Relaxed structures: amorphous P10As5Te50S35

A learned potential made each cell by melting and quenching, and DFT then relaxed it at 0 K.

A cell of the glass, with its volume free (As5P9S34Te49), relaxed in r2SCAN+rVV10:
97
Lattice="14.4543 0 0 0 14.4543 0 0 0 14.4543" pbc="T T T"
Te 6.936 4.499 0.037
S 5.374 12.372 0.049
S 5.615 8.583 0.121
P 3.739 7.609 0.298
Te 7.686 0.726 0.474
Te 11.842 0.702 0.582
Te 12.643 6.407 0.635
Te 0.671 2.931 1.114
Te 9.757 13.333 1.108
Te 9.493 3.333 1.185
Te 0.825 5.73 1.287
S 7.525 6.279 1.731
P 6.076 11.846 1.81
S 7.799 10.818 1.892
Te 11.962 10.959 1.945
P 6.148 7.832 2.048
S 4.192 7.026 2.324
S 5.066 1.77 2.551
Te 11.552 4.853 2.606
Te 0.674 12.661 2.822
Te 10.78 8.662 3.022
S 4.614 10.907 2.981
S 6.678 13.525 3.062
Te 13.945 2.218 3.512
Te 3.483 3.387 3.452
P 4.888 14.452 3.728
S 9.77 1.913 3.928
Te 1.471 0.424 4.235
Te 0.114 8.308 4.278
Te 0.8 5.628 4.37
Te 13.063 11.551 4.483
Te 7.674 3.195 4.657
Te 8.336 5.911 4.695
As 6.094 10.898 4.824
S 6.119 8.644 5.311
Te 9.826 9.778 5.336
Te 2.195 9.616 5.491
Te 4.9 4.33 5.633
S 9.794 13.352 5.562
Te 6.255 0.351 5.878
As 10.132 1.345 6.06
P 11.733 13.174 6.083
S 12.365 0.695 6.224
S 11.824 6.645 6.15
S 11.402 3.697 6.391
S 4.564 11.508 6.418
S 8.627 5.825 7.135
P 10.617 5.342 7.23
Te 11.668 8.814 7.18
Te 4.515 1.937 7.287
S 5.718 8.588 7.341
Te 0.911 2.951 7.366
Te 1.458 5.755 7.358
S 7.622 11.395 7.369
S 12.446 12.066 7.544
P 5.824 10.629 7.9
Te 1.318 13.339 7.993
Te 2.169 9.009 8.164
S 5.094 5.64 8.824
S 14.079 6.49 8.796
Te 8.015 0.619 8.969
S 10.128 13.94 9.01
S 10.836 5.51 9.278
As 12.966 4.558 9.396
Te 3.516 14.288 9.418
Te 9.332 10.961 9.508
Te 0.744 11.053 9.555
S 0.803 2.671 9.723
S 8.863 8.591 9.661
S 5.188 10.794 9.715
Te 11.465 1.081 10.59
As 2.99 2.971 10.563
P 5.526 5.433 10.704
Te 6.676 13.796 11
S 2.218 5.258 11.103
Te 13.821 14.197 11.085
S 7.304 6.283 11.423
As 7.422 8.582 11.405
Te 12.061 8.227 11.522
S 5.635 3.619 11.561
S 13.183 5.147 11.578
Te 11.439 10.939 11.641
Te 0.381 8.384 11.677
S 3.608 8.244 11.814
P 3.816 6.281 11.86
Te 2.571 12.817 12.059
Te 8.04 1.387 12.34
S 2.221 2.318 12.612
Te 12.453 3.13 12.745
Te 9.84 4.261 13.09
S 8.915 8.258 13.138
Te 3.585 0.554 13.511
Te 9.456 10.549 13.712
S 4.145 5.64 13.867
Te 13.893 13.732 13.937
Te 0.054 9.714 14.134
Te 2.411 11.074 14.442

A cell of the glass, with its volume free (As5P11S35Te50), relaxed in r2SCAN+rVV10:
101
Lattice="14.6689 0 0 0 14.6689 0 0 0 14.6689" pbc="T T T"
Te 8.603 0.706 0.031
S 12.769 7.596 0.007
P 7.958 9.369 0.14
S 8.236 11.335 0.079
P 12.155 5.534 0.235
P 11.174 8.94 0.245
S 3.033 7.333 0.318
S 0.194 10.225 0.824
S 12.607 0.178 1.096
Te 1.088 4.568 1.068
S 3.472 11.286 1.208
P 0.06 0.762 1.309
S 13.312 4.635 1.691
Te 9.594 2.794 1.804
P 2.046 10.196 1.899
P 2.628 8.055 2.071
S 1.037 13.75 2.076
Te 3.789 1.211 2.197
P 8.524 8.687 2.217
S 10.606 9.069 2.314
S 7.978 6.826 2.395
Te 5.671 13.533 2.479
Te 5.98 2.818 2.575
S 0.758 7.309 2.768
P 12.147 0.058 3.124
Te 4.853 5.566 3.209
S 12.333 12.621 3.314
S 7.566 10.08 3.418
Te 1.595 3.175 3.469
S 4.054 8.092 3.51
S 10.299 0.715 3.566
S 1.33 10.623 3.838
Te 10.217 5.346 3.884
S 13.503 1.139 4.171
As 0.274 8.652 4.522
Te 1.038 14.381 4.625
Te 6.914 14.655 4.575
Te 3.466 12.524 5.06
Te 3.343 4.536 5.238
P 11.57 12.153 5.244
S 9.498 12.45 5.18
As 8.727 10.286 5.434
Te 11.743 3.832 5.567
S 12.088 10.307 5.597
Te 13.872 5.542 5.812
Te 8.034 6.308 5.825
S 1.747 7.786 6.022
S 6.744 10.967 6.232
Te 4.78 14.638 6.426
S 12.117 13.628 6.536
Te 8.584 2.23 6.715
Te 14.53 12.623 7.082
Te 5.594 5.991 7.557
Te 2.609 11.481 7.596
Te 1.209 0.607 7.654
Te 6.04 2.742 7.806
Te 4.494 8.491 7.795
Te 0.626 8.755 7.937
Te 9.453 5.276 8.056
S 1.967 3.092 8.15
Te 13.472 6.53 8.346
Te 13.273 1.755 8.533
Te 7.135 11.881 8.541
Te 9.971 11.784 8.652
Te 9.699 0.908 8.863
Te 13.215 11.139 9.229
As 0.437 3.241 9.769
Te 4.703 13.881 9.825
Te 11.037 3.181 9.952
Te 9.084 7.245 9.954
S 6.641 2.592 10.174
Te 5.62 9.127 10.239
Te 3.732 4.769 10.566
P 4.584 2.36 10.681
Te 11.446 8.362 10.876
Te 2.339 11.074 10.957
S 1.175 1.464 11.063
Te 9.798 10.662 11.151
S 13.594 12.312 11.305
Te 7.326 13.644 11.333
S 12.017 5.489 11.519
S 11.033 0.234 11.628
Te 3.473 8.646 11.884
Te 5.579 6.132 12.101
As 0.066 10.586 12.236
Te 3.566 13.867 12.424
Te 9.649 2.305 12.543
P 13.255 4.947 13.022
Te 9.956 13.304 13.008
As 0.906 2.47 13.102
S 13.27 2.871 13.076
S 0.401 5.755 13.098
Te 4.625 1.831 13.15
Te 5.847 12.349 13.347
S 0.524 0.373 13.932
S 9.507 8.161 13.912
S 0.508 11.724 14.157
Te 8.674 4.517 14.333
S 6.267 8.611 14.273
S 11.859 10.634 14.291
Te 5.872 4.557 14.587

A cell of the glass, with its volume free (As5P9S34Te48), relaxed in r2SCAN+rVV10:
96
Lattice="14.3631 0 0 0 14.3631 0 0 0 14.3631" pbc="T T T"
P 9.866 3.671 0.125
P 5.883 5.789 0.335
Te 0.909 14.36 0.44
Te 4.623 1.893 0.522
S 8.507 2.096 0.578
S 6.415 10.744 0.615
Te 1.143 4.482 0.686
S 9.724 10.239 0.681
P 7.829 9.39 0.847
S 4.175 6.594 1.245
Te 3.129 11.976 1.383
S 9.103 4.985 1.617
Te 13.815 7.252 1.673
As 7.277 3.637 1.996
Te 13.433 11.245 2.051
Te 10.949 0.405 2.262
Te 3.344 4.542 2.358
S 7.775 8.059 2.389
Te 11.87 8.709 3.026
Te 7.228 12.42 3.048
Te 2.28 9.89 3.167
S 4.381 0.51 3.438
Te 11.564 12.559 3.724
S 1.253 13.565 3.746
Te 11.057 2.718 3.792
S 7.68 2.299 3.864
S 1.785 2.422 3.91
Te 13.147 4.575 3.866
S 6.546 5.332 3.914
Te 4.66 8.823 4.113
As 4.899 12.744 4.127
Te 10.363 6.66 4.422
P 2.543 0.664 4.503
Te 8.561 8.998 4.693
P 7.223 3.895 5.161
Te 1.233 11.524 5.421
Te 6.962 13.557 5.646
Te 2.147 5.058 5.934
S 5.589 2.978 6.204
Te 0.043 8.866 6.16
S 2.883 0.342 6.418
S 8.684 4.352 6.379
Te 13.916 4.302 6.581
Te 4.595 9.976 6.671
Te 14.031 1.105 6.774
Te 11.336 1.801 6.798
Te 10.668 9.622 6.839
Te 11.473 6.968 6.981
Te 13.292 12.705 7.013
Te 7.093 11.163 7.147
S 5.223 6.194 7.215
Te 2.068 7.483 7.324
S 9.799 12.766 7.4
P 5.299 4.341 7.812
S 7.95 1.053 8.284
S 3.574 3.471 8.63
P 9.412 14.158 8.796
Te 5.449 0.077 9.145
S 11.094 0.961 9.193
S 6.601 3.974 9.363
Te 6.912 8.301 9.376
Te 14.325 11.663 9.366
Te 10.633 9.95 9.626
Te 2.694 0.348 9.814
S 13.788 3.899 9.893
S 12.742 7.189 10.004
Te 3.922 10.779 10.065
As 4.95 2.455 10.174
Te 9.411 7.577 10.25
As 1.015 8.382 10.361
S 9.113 13.073 10.55
P 13.682 5.63 10.828
S 3.297 8.555 10.831
Te 9.805 3.217 10.984
Te 13.786 13.929 11.094
Te 6.39 10.408 11.167
S 1.22 6.4 11.421
S 0.288 9.856 12.017
As 8.593 0.264 12.193
Te 2.274 13.386 12.241
S 10.521 1.428 12.396
S 11.381 10.989 12.495
Te 1.827 3.236 12.666
S 12.716 5.042 12.674
S 8.958 4.67 12.803
Te 5.028 4.003 13.041
P 9.425 11.233 13.127
Te 13.841 1.799 13.244
S 6.123 7.336 13.227
Te 4.933 13.938 13.395
S 8.008 8.029 13.573
S 1.174 9.264 13.744
Te 13.09 12.505 13.814
Te 11.947 6.9 13.932
Te 3.51 9.935 13.877
S 9.121 13.184 13.933

A cell of the glass, with its volume free (As5P11S36Te52), relaxed in r2SCAN+rVV10:
104
Lattice="14.847 0 0 0 14.847 0 0 0 14.847" pbc="T T T"
Te 12.774 7.834 0.345
S 6.445 13.727 0.463
Te 8.618 8.131 1.063
Te 1.299 8.73 1.289
Te 2.579 4.518 1.383
P 4.214 0.902 1.506
Te 9.888 2.05 1.475
Te 14.14 1.364 1.687
S 4.874 13.689 1.776
Te 12.415 5.572 1.867
Te 5.495 9.693 1.857
Te 2.923 10.806 2.015
Te 5.25 5.228 2.117
S 10.203 9.583 2.341
S 9.523 12.784 2.456
Te 12.767 14.046 2.73
S 2.76 0.883 3.059
Te 8.408 6.082 3.147
As 8.627 10.859 3.281
Te 1.304 7.134 3.531
Te 14.662 12.106 3.475
Te 8.157 14.492 3.596
Te 14.539 3.007 3.811
S 3.111 4.106 4.114
Te 12.979 9.09 4.193
Te 11.687 3.187 4.373
Te 4.726 7.69 4.428
P 3.729 2.197 4.468
S 5.646 1.936 4.635
Te 6.081 12.903 4.561
Te 8.637 3.484 4.828
Te 7.465 7.781 5.146
S 0.367 8.788 5.086
Te 11.914 6.757 5.165
S 9.558 10.876 5.384
Te 1.258 13.197 5.495
Te 11.799 0.206 5.557
S 2.538 1.497 6.088
Te 7.983 12.324 6.558
Te 3.511 7.029 6.79
Te 12.179 12.521 6.759
Te 3.89 11.319 6.865
Te 12.364 3.904 7.111
Te 8.627 4.817 7.262
Te 11.1 7.757 7.692
As 4.882 0.021 7.774
As 2.915 2.957 7.84
Te 6.35 10.313 7.818
Te 14.596 13.037 7.881
S 12.824 9.376 8.132
Te 11.355 1.551 8.152
S 0.583 5.399 8.319
S 1.15 1.728 8.724
Te 8.682 2.486 8.674
Te 5.48 6.106 8.682
S 6.871 14.358 8.793
S 4.657 1.958 8.903
S 1.106 9.307 8.881
Te 3.395 13.028 9.019
As 14.065 8.19 9.595
Te 8.874 8.953 9.717
S 12.512 4.603 9.845
P 14.515 4.686 9.902
Te 9.356 12.537 9.866
S 3.566 6.303 10.147
Te 9.25 6.21 10.406
S 5.055 9.332 10.445
As 6.743 12.72 10.442
P 0.412 2.597 10.454
P 2.052 10.118 10.54
S 13.863 1.471 11.129
S 14.258 12.59 11.24
Te 6.823 5.313 11.252
P 4.192 7.853 11.51
S 2.08 3.103 11.643
S 2.911 14.792 11.616
S 0.158 5.82 11.659
S 13.69 9.274 11.656
P 0.25 10.782 11.656
S 2.226 8.604 12.006
Te 7.463 9.592 12.025
Te 10.742 12.359 12.256
S 7.147 14.064 12.271
Te 8.88 2.84 12.47
S 10.773 1.207 12.772
S 5.132 2.192 12.946
P 1.08 4.418 12.968
Te 11.442 6.803 12.979
S 4.583 11.873 13.008
P 4.094 0.503 13.076
Te 9.981 9.855 13.272
P 5.458 13.545 13.4
S 0.991 11.235 13.536
P 14.184 12.674 13.529
S 2.612 5.497 13.8
S 14.533 14.503 13.963
S 14.674 3.623 14.21
Te 4.837 8.465 14.216
S 12.706 11.647 14.358
Te 10.865 4.483 14.578
Te 6.34 6.172 14.555
Te 10.219 14.608 14.553
S 2.809 0.499 14.8
Te 7.479 2.376 14.808

A cell of the glass, with its volume free (As5P9S34Te48), relaxed in r2SCAN+rVV10:
96
Lattice="14.3487 0 0 0 14.3487 0 0 0 14.3487" pbc="T T T"
Te 3.501 4.055 0.383
Te 14.297 11.807 0.47
Te 0.998 9.228 0.753
Te 10.177 4.089 1.042
Te 5.974 5.298 1.113
Te 3.94 11.378 1.068
Te 13.195 7.832 1.707
S 13.337 1.593 1.861
Te 2.123 5.949 1.916
Te 2.693 1.462 1.97
Te 6.366 10.43 2.132
Te 12.052 11.818 2.108
Te 7.126 13.239 2.43
Te 7.204 2.292 2.742
Te 8.658 5.699 2.794
Te 4.252 7.42 2.779
Te 9.16 8.507 2.933
Te 12.577 3.696 3.028
Te 1.876 13.416 3.229
Te 10.761 0.404 3.468
S 13.211 11.625 4.245
Te 9.25 12.544 4.164
S 12.016 6.269 4.459
Te 5.051 2.166 4.629
Te 0.723 3.225 4.736
S 0.3 8.634 4.667
As 12.59 9.537 4.82
Te 4.726 13.757 4.918
Te 8.894 1.921 4.987
As 14.112 6.409 5.015
S 8.476 8.505 5.244
Te 0.523 0.562 5.345
S 6.09 4.959 5.298
Te 6.064 8.915 5.253
S 2.931 6.121 5.991
Te 10.337 4.227 6.099
P 4.909 5.789 6.607
Te 3.107 0.652 7.049
S 0.601 12.085 7.132
S 12.439 9.787 7.175
S 11.788 13.158 7.168
Te 6.939 13.591 7.202
S 14.009 6.726 7.332
S 5.654 7.614 7.311
S 8.994 11.056 7.481
P 13.112 11.634 7.732
As 2.249 5.424 8.104
Te 1.94 9.689 8.083
Te 4.288 11.042 8.052
Te 5.796 1.568 8.179
Te 13.35 2.834 8.202
S 4.464 4.71 8.347
Te 12.205 5.462 8.286
P 10.068 12.463 8.274
Te 9.051 3.455 8.448
S 9.153 14.313 8.383
S 10.224 7.614 8.486
S 7.704 5.37 8.983
S 2.81 7.457 9.211
Te 1.188 1.039 9.563
S 13.031 11.609 9.795
P 9.199 6.624 9.878
P 10.861 11.647 10.281
S 7.867 8.278 10.427
S 14.052 8.031 10.538
Te 4.532 12.364 10.549
Te 7.195 1.027 10.782
Te 12.23 2.457 10.77
Te 2.019 3.278 10.917
P 1.546 7.709 11.007
Te 1.957 12.997 11.003
S 10.162 5.614 11.233
S 8.197 11.934 11.241
S 11.094 13.393 11.452
S 2.723 9.343 11.595
As 13.919 4.249 11.651
S 5.252 6.557 11.844
P 6.893 7.808 12.211
S 2.039 6.256 12.313
Te 5.348 2.24 12.425
Te 11.465 9.193 12.432
P 9.244 13.038 12.49
S 5.893 9.505 12.766
As 3.971 8.04 13.038
S 8.468 0.45 13.094
S 14.088 0.453 13.24
Te 7.35 3.931 13.354
S 11.262 2.033 13.604
S 8.185 7.14 13.591
Te 12.039 6.873 13.748
Te 2.541 0.152 13.822
S 14.096 3.832 13.901
Te 9.19 9.725 13.913
Te 5.203 13.504 14.054
P 13.18 1.954 14.177
S 9.779 12.165 14.306

A cell of the glass, with its volume free (As5P11S36Te52), relaxed in r2SCAN+rVV10:
104
Lattice="14.8282 0 0 0 14.8282 0 0 0 14.8282" pbc="T T T"
S 12.78 1.439 0.222
As 10.498 1.565 0.407
Te 3.087 8.517 0.364
P 2.255 3.941 0.537
S 11.843 12.956 0.515
S 0.206 13.931 0.708
Te 5.58 9.409 1.227
S 3.173 2.282 1.255
Te 6.857 5.495 1.656
S 1.939 5.409 1.789
Te 12.553 7.131 1.833
Te 8.981 10.335 1.838
S 14.488 10.588 1.784
Te 4.993 13.526 2.159
Te 7.867 0.927 2.357
As 14.182 12.708 2.525
S 10.203 1.561 2.665
As 1.775 10.587 2.75
Te 1.197 1.624 2.772
Te 11.979 4.61 2.771
Te 9.678 12.846 2.954
S 14.597 7.392 3.078
Te 6.421 3.24 3.251
Te 8.193 7.075 3.398
Te 5.036 10.939 3.446
S 1.429 12.716 3.511
S 13.489 0.954 3.817
Te 4.416 0.092 4.411
Te 1.271 3.896 4.352
Te 4.211 6.062 4.402
P 14.179 8.917 4.498
S 1.407 9.354 4.748
Te 6.091 7.991 5.058
Te 10.974 5.479 5.209
S 9.51 9.651 5.181
Te 8.322 12.266 5.281
P 13.396 0.149 5.636
Te 7.026 14.815 5.607
S 13.462 12.967 5.863
Te 8.096 3.914 6.083
S 13.653 8.002 6.344
S 11.53 0.65 6.417
S 0.249 0.569 6.834
Te 12.722 4.135 6.836
Te 1.436 2.747 6.924
Te 3.969 5.217 7.039
Te 0.051 5.981 6.994
Te 2.343 12.872 7.081
Te 5.697 2.972 7.217
P 9.234 9.361 7.152
Te 4.777 11.624 7.426
S 9.095 7.27 7.551
Te 11.691 13.456 7.916
Te 2.554 8.506 7.986
S 7.841 10.401 8.048
S 11.112 9.504 8.114
Te 6.139 13.899 8.099
Te 0.139 10.473 8.282
Te 9.484 4.201 8.649
P 10.839 7.491 8.778
Te 5.175 7.629 9.079
S 9.708 14.617 9.184
Te 6.974 4.774 9.737
Te 1.404 12.472 9.673
Te 13.158 1.787 9.824
Te 13.688 8.962 10.186
S 3.134 0.842 10.321
As 1.363 7.487 10.314
Te 3.436 5.52 10.357
S 11.199 11.977 10.571
P 9.753 13.274 10.7
S 7.411 1.33 10.875
S 7.95 12.113 10.929
S 1.425 3.916 10.997
Te 9.623 7.994 11.056
S 5.085 13.265 11.146
Te 12.893 4.146 11.233
Te 6.02 9.214 11.226
S 2.369 9.243 11.306
Te 0.066 0.515 11.535
As 5.673 2.618 11.753
Te 10.371 3.365 12.039
P 3.722 14.746 11.951
Te 7.918 5.608 12.314
P 6.795 13.158 12.359
S 9.737 14.364 12.521
Te 0.636 10.377 12.592
S 13.291 13.828 12.639
P 7.8 0.316 12.675
P 1.364 4.772 12.825
S 0.6 6.595 12.877
Te 11.572 7.269 12.89
S 2.348 13.91 13.116
Te 5.597 7.348 13.153
S 4.861 1.075 13.274
S 6.773 3.617 13.463
S 3.322 4.612 13.651
Te 12.031 9.815 13.908
Te 9.375 10.615 13.993
S 6.573 12.258 14.071
Te 2.833 11.109 14.152
S 0.481 3.487 14.256
Te 10.563 4.164 14.723
P 13.177 14.241 14.674
